Relaxed structures: Rh(001) on ZrO2(210) (polar orthorhombic hafnia structure)

The metal film is strained to fit the substrate, and the learned potential PET-MAD placed it. DFT then relaxed the substrate's upper half and the film's two nearest planes, with the rest of the film rigid.

The substrate's slab alone (32 O and 16 Zr atoms), relaxed in r2SCAN+rVV10:
48
Lattice="0 5.0843 0 -11.4129 0 0 0 0 27.2476" pbc="T T F"
O -1.14 0.905 5.537
O -6.975 1.186 5.5
Zr -5.427 0.148 6.143
O -3.834 1.357 6.306
Zr -11.19 2.089 6.309
O -9.582 0.937 6.485
O -3.708 3.948 6.546
O -9.53 3.463 6.622
Zr -7.883 2.297 6.917
O -6.193 3.498 6.891
Zr -2.205 0.109 7.046
O -0.918 3.475 7.254
O -5.745 0.954 7.963
O -0.275 0.999 8.043
Zr -4.341 2.63 7.973
Zr -9.827 4.919 8.22
O -8.247 1.211 8.626
O -2.832 1.285 8.72
O -8.144 3.771 8.846
O -2.765 3.809 9.026
Zr -1.084 2.549 9.271
O -10.61 3.28 9.332
Zr -6.64 0.007 9.559
O -5.507 3.253 9.575
O -10.098 0.754 10.287
Zr -8.906 2.48 10.34
Zr -2.984 0.078 10.595
O -4.902 0.753 10.562
O -1.333 1.314 10.899
O -7.379 1.206 11.067
O -1.276 3.873 11.183
O -7.277 3.732 11.284
Zr -5.676 2.395 11.679
O -3.824 3.588 11.843
O -9.779 3.515 11.924
Zr -11.181 0.106 11.955
O -3.202 0.995 12.627
Zr -1.909 2.693 12.857
O -9.332 0.975 12.969
Zr -7.628 4.842 12.971
O -5.994 0.941 13.276
O -0.407 1.435 13.368
O -5.928 3.501 13.414
O -0.264 3.927 13.601
Zr -4.329 4.671 13.564
Zr -10.09 2.708 13.743
O -2.96 3.502 14.357
O -8.55 3.749 14.394

The strained film alone (32 Rh atoms), relaxed in r2SCAN+rVV10:
32
Lattice="0 5.0843 0 -11.4129 0 0 0 0 27.2476" pbc="T T F"
Rh -10.46 0.575 16.518
Rh -7.607 0.575 16.518
Rh -4.754 0.575 16.518
Rh -1.901 0.575 16.518
Rh -10.46 3.117 16.518
Rh -7.607 3.117 16.518
Rh -4.754 3.117 16.518
Rh -1.901 3.117 16.518
Rh -9.032 1.846 18.333
Rh -6.179 1.846 18.333
Rh -3.326 1.846 18.333
Rh -0.473 1.846 18.333
Rh -9.032 4.388 18.333
Rh -6.179 4.388 18.333
Rh -3.326 4.388 18.333
Rh -0.473 4.388 18.333
Rh -10.459 0.575 20.214
Rh -7.606 0.575 20.214
Rh -4.753 0.575 20.214
Rh -1.9 0.575 20.214
Rh -10.459 3.118 20.214
Rh -7.606 3.118 20.214
Rh -4.753 3.118 20.214
Rh -1.9 3.118 20.214
Rh -9.033 1.846 22.108
Rh -6.18 1.846 22.108
Rh -3.326 1.846 22.108
Rh -0.473 1.846 22.108
Rh -9.033 4.389 22.108
Rh -6.18 4.389 22.108
Rh -3.326 4.389 22.108
Rh -0.473 4.389 22.108
